Relaxed surfaces of SrSi4O9 (P321)

Miller indices refer to the conventional cell with roughly a = 11.0 Å, c = 4.5 Å. A slab's termination, or an adsorbate's site, needn't be the most stable one. Unless it was free, the lattice is the bulk crystal's, which may come from another functional.

A (10-11) slab (81 O, 36 Si and 9 Sr atoms), relaxed in r2SCAN with the first 44 atoms held:
126
Lattice="11.0259 0 0 5.5129 10.5516 0 0 0 27.5169" pbc="T T F"
O 5.515 9.292 11.691
O 8.047 5.38 11.763
Si 6.483 5.87 11.973
O 6.75 0.043 12.088
O 4.263 0.063 12.079
O 9.808 3.552 12.224
O 12.323 3.676 12.166
Si 12.027 6.345 12.223
Sr 9.203 0.964 12.273
O 11.601 7.941 12.387
O 4.262 7.333 12.612
O 6.763 7.33 12.613
Si 5.513 1.138 12.704
O 5.764 4.776 12.961
Si 9.024 4.776 12.961
Si 5.513 8.414 13.218
O 4.262 2.22 13.31
O 6.763 2.222 13.309
O 11.601 1.611 13.535
Sr 9.203 8.588 13.649
Si 12.027 3.207 13.699
O 9.808 6.001 13.698
O 12.323 5.876 13.756
O 6.75 9.509 13.834
O 15.289 9.49 13.843
Si 6.483 3.682 13.949
O 5.515 0.261 14.232
O 8.047 4.172 14.159
Si 1.05 0.396 14.547
O 2.404 3.271 14.583
Si 3.493 2.036 14.723
O 10.947 3.968 14.654
O 5.525 7.55 14.755
O 2.631 0.653 14.9
Sr 3.645 5.731 14.993
Si 11.026 5.731 14.993
O 8.144 0.259 15.085
O 5.525 3.913 15.23
O 10.947 7.495 15.332
Si 14.519 9.427 15.262
Si 6.563 0.516 15.438
O 13.43 8.192 15.402
O 11.028 0.651 15.754
O 8.047 7.291 15.826
O 11.58 4.89 7.125
O 11.529 9.437 7.441
O 7.62 3.714 7.464
Sr 9.401 6.076 7.537
O 9.147 1.495 7.867
O 5.078 5.469 8.038
Sr 13.68 9.899 8.024
O 12.059 2.281 8.197
Si 11.524 3.854 8.273
Si 6.384 4.427 8.278
O 9.376 8.126 8.357
Si 8.68 2.84 8.487
Si 10.496 9.21 8.611
O 9.916 3.892 8.824
O 5.589 3.154 8.978
O 7.175 5.682 8.968
O 4.219 0.031 9.26
Si 5.626 6.525 9.269
O 6.386 7.962 9.413
O 6.063 10.501 9.444
O 6.881 0.589 9.489
Si 0.988 1.49 9.612
O 4.08 7.249 9.662
O 12.196 4.196 9.761
Si 6.448 2.026 9.903
O 7.898 2.843 9.962
O 11.321 8.745 10.026
O 2.459 1.471 10.427
Si 6.472 9.228 10.377
Si 3.446 0.126 10.646
O 10.928 2.193 10.623
Sr 3.597 3.811 10.588
O 5.497 5.669 10.732
O 7.981 9.408 10.933
Si 11.104 3.873 11.047
O 13.741 8.883 11.087
O 5.488 2.109 11.224
Si 14.516 7.448 11.157
Si 12.133 9.159 11.318
O 10.898 5.55 11.369
O 13.432 6.228 11.401
O 4.312 2.034 16.116
Si 6.453 7.722 16.063
O 12.33 5.492 16.205
Si 12.039 8.274 16.179
O 6.744 1.822 16.41
Sr 9.215 3.071 16.444
O 9.823 5.47 16.365
O 11.619 9.841 16.47
Si 5.612 3.014 16.648
O 6.555 9.168 16.796
O 15.041 9.445 16.834
O 5.735 6.623 17.073
Si 8.959 6.64 17.061
O 6.752 4.155 17.219
Si 5.395 10.309 17.22
Si 12.544 4.961 17.702
O 12.465 7.813 17.679
O 10.278 1.289 17.898
O 3.166 5.149 17.91
O 9.906 7.674 17.944
O 12.281 3.388 17.983
Si 6.475 5.511 18.027
O 4.85 2.978 18.158
Sr 4.629 0.241 18.336
O 7.953 6.134 18.262
O 2.562 1.113 18.629
O 11.643 5.748 18.829
Si 11.301 7.344 18.782
Si 4.121 4.224 18.892
O 5.517 9.949 18.981
O 8.395 3.119 19.068
Si 1.95 2.452 19.16
O 6.92 0.679 19.317
O 5.389 5.221 19.255
Sr 13.796 9.108 19.318
Si 10.697 0.934 19.448
Si 8.077 1.706 19.547
O 3.056 3.493 19.902
O 11.592 8.28 20.002
O 11.71 1.981 20.137
O 9.281 0.869 20.314

A (02-21) slab (108 O, 48 Si and 12 Sr atoms), relaxed in r2SCAN with the first 74 atoms held:
168
Lattice="11.0259 0 0 -5.5129 13.1077 0 0 0 29.5135" pbc="T T F"
O 1.217 7.455 12.029
O -4.263 11.678 12.001
O 4.276 11.694 11.987
Si 7.533 1.968 12.068
O -1.297 7.355 12.123
Si -1.001 8.953 12.25
O 6.764 3.349 12.417
O 4.263 3.351 12.415
O -2.404 9.751 12.635
Si 4.543 9.01 12.784
O -0.575 2.916 12.9
Sr 1.823 11.527 12.911
O -0.002 0.5 12.977
Si 4.463 0.744 13.219
Si 5.513 11.864 13.232
O 8.395 1.294 13.289
O 2.979 9.026 13.317
O 0.079 9.561 13.309
O 5.501 5.262 13.407
Si 2.002 7.69 13.438
O 5.261 7.69 13.438
O 5.501 10.117 13.469
O 2.882 0.977 13.587
Si 5.513 3.515 13.645
O 0.079 5.818 13.567
O 2.979 6.354 13.559
Si 9.976 1.528 13.658
O 5.511 1.772 13.899
Sr 1.823 3.852 13.966
O -0.575 12.463 13.977
Si 4.543 6.369 14.092
O 8.621 5.628 14.242
O -4.262 12.031 14.46
O 4.263 12.028 14.462
Si -1.001 6.427 14.626
Si 2.02 0.304 14.809
O 1.217 7.925 14.848
O -1.297 8.025 14.754
O 4.276 3.685 14.89
O 6.763 3.701 14.875
Sr -3.645 9.228 15.074
Si 0 9.228 15.074
O 1.25 1.647 15.272
O 9.789 1.662 15.257
Si 7.533 5.044 15.338
O 1.217 10.53 15.299
O -1.297 10.43 15.393
Si -1.001 12.029 15.521
O 4.263 6.427 15.685
O 6.764 6.425 15.687
O -2.404 12.827 15.906
Si 4.543 12.086 16.055
Sr 7.336 1.495 16.182
O -0.002 3.575 16.248
O -0.575 5.992 16.17
Si 0 1.833 16.502
Si 4.463 3.82 16.489
O 8.395 4.37 16.56
O 2.979 12.102 16.588
O 0.079 12.637 16.58
O -0.012 0.085 16.74
O 5.501 8.338 16.678
Si 2.002 10.765 16.709
O 5.261 10.765 16.709
O 0.079 8.894 16.838
O 2.979 9.429 16.83
O 2.882 4.053 16.858
Si -1.05 4.604 16.929
Si 5.513 6.591 16.916
O 4.938 2.431 17.248
O 5.511 4.848 17.17
Sr 1.823 6.928 17.236
Si 4.543 9.445 17.363
O -2.404 8.704 17.512
O 3.46 12.686 7.74
O 0.429 1.499 8.027
O 1.329 10.774 8.088
Si 10.045 0.616 8.408
O 9.307 2.063 8.52
Si 2.126 12.045 8.596
Si -0.158 2.984 8.721
O 1.191 4.033 8.657
O -1.21 4.346 8.656
Sr 7.294 3.315 8.915
O 4.754 7.636 8.885
O 6.809 0.267 9.056
O -1.119 12.604 9.364
O 8.026 5.885 9.626
Sr 1.664 8.947 9.644
O 5.252 10.26 9.597
Si -1.456 5.586 9.689
O 2.943 5.884 9.665
O 5.08 12.881 9.726
Si 4.551 6.21 9.816
O 5.137 4.636 9.945
O 2.879 11.377 9.947
O 5.337 2.125 9.999
Si 1.978 4.556 9.984
O -0.191 6.557 10.01
Si 5.352 8.63 10.174
Si -1.003 11.177 10.23
Si 5.614 0.342 10.333
O 2.923 3.243 10.302
O -2.627 10.994 10.322
O 0.056 2.645 10.368
Si 4.445 11.478 10.37
Sr 1.973 0.56 10.639
O -0.641 9.529 10.675
Si 4.489 3.286 10.789
O 8.611 2.587 10.986
O 5.391 6.945 10.961
O 6.792 8.954 11.004
O 0.298 11.746 10.994
O 4.099 8.958 11.219
O -1.279 4.886 11.319
Si -1.002 3.259 11.41
O 1.208 4.935 11.39
O 6.818 0.696 11.496
Si -3.486 10.324 11.53
O 4.328 0.581 11.608
Si 0.074 6.23 11.812
Sr 7.366 6.176 12.051
O 1.351 1.932 17.695
O 9.83 1.972 17.875
Si -0.978 9.472 17.957
O 1.222 10.961 18.101
O -1.233 11.081 18.131
O 6.906 0.439 18.196
Si 2.149 3.268 18.159
O 6.823 6.853 18.176
O 4.264 6.906 18.254
Si 0.063 12.333 18.333
Sr -3.531 12.589 18.332
O -1.158 4.856 18.485
O 4.252 0.351 18.59
O 1.231 4.437 18.699
Si -3.404 8.15 18.73
Si 4.653 1.903 18.822
O 4.13 9.646 18.899
O 3.316 2.763 19.186
O 6.823 9.495 19.188
O 0.555 6.762 19.265
O 5.613 11.532 19.339
O -0.51 8.965 19.429
Si 9.841 1.945 19.538
Si 7.116 0.649 19.79
O 5.854 1.95 19.903
Si -0.036 4.747 19.862
Sr 7.449 4.959 19.869
Si 4.522 6.938 19.945
O 8.269 1.868 20.007
O -2.472 7.627 19.955
Si 5.364 9.852 20.004
O 0.495 12.419 20.056
O 10.618 0.663 20.249
Si -0.809 7.41 20.194
O 2.901 12.471 20.197
O -0.518 3.215 20.263
Si 4.509 12.241 20.313
O 5.292 5.658 20.421
Sr 1.719 10.24 20.415
O 2.927 7.204 20.488
O 5.216 8.298 20.605
O -1.158 5.796 20.662
Si 1.45 6.652 20.736
O 1.206 5.112 21.054
O 4.592 10.816 21.243
O 0.408 7.763 21.414
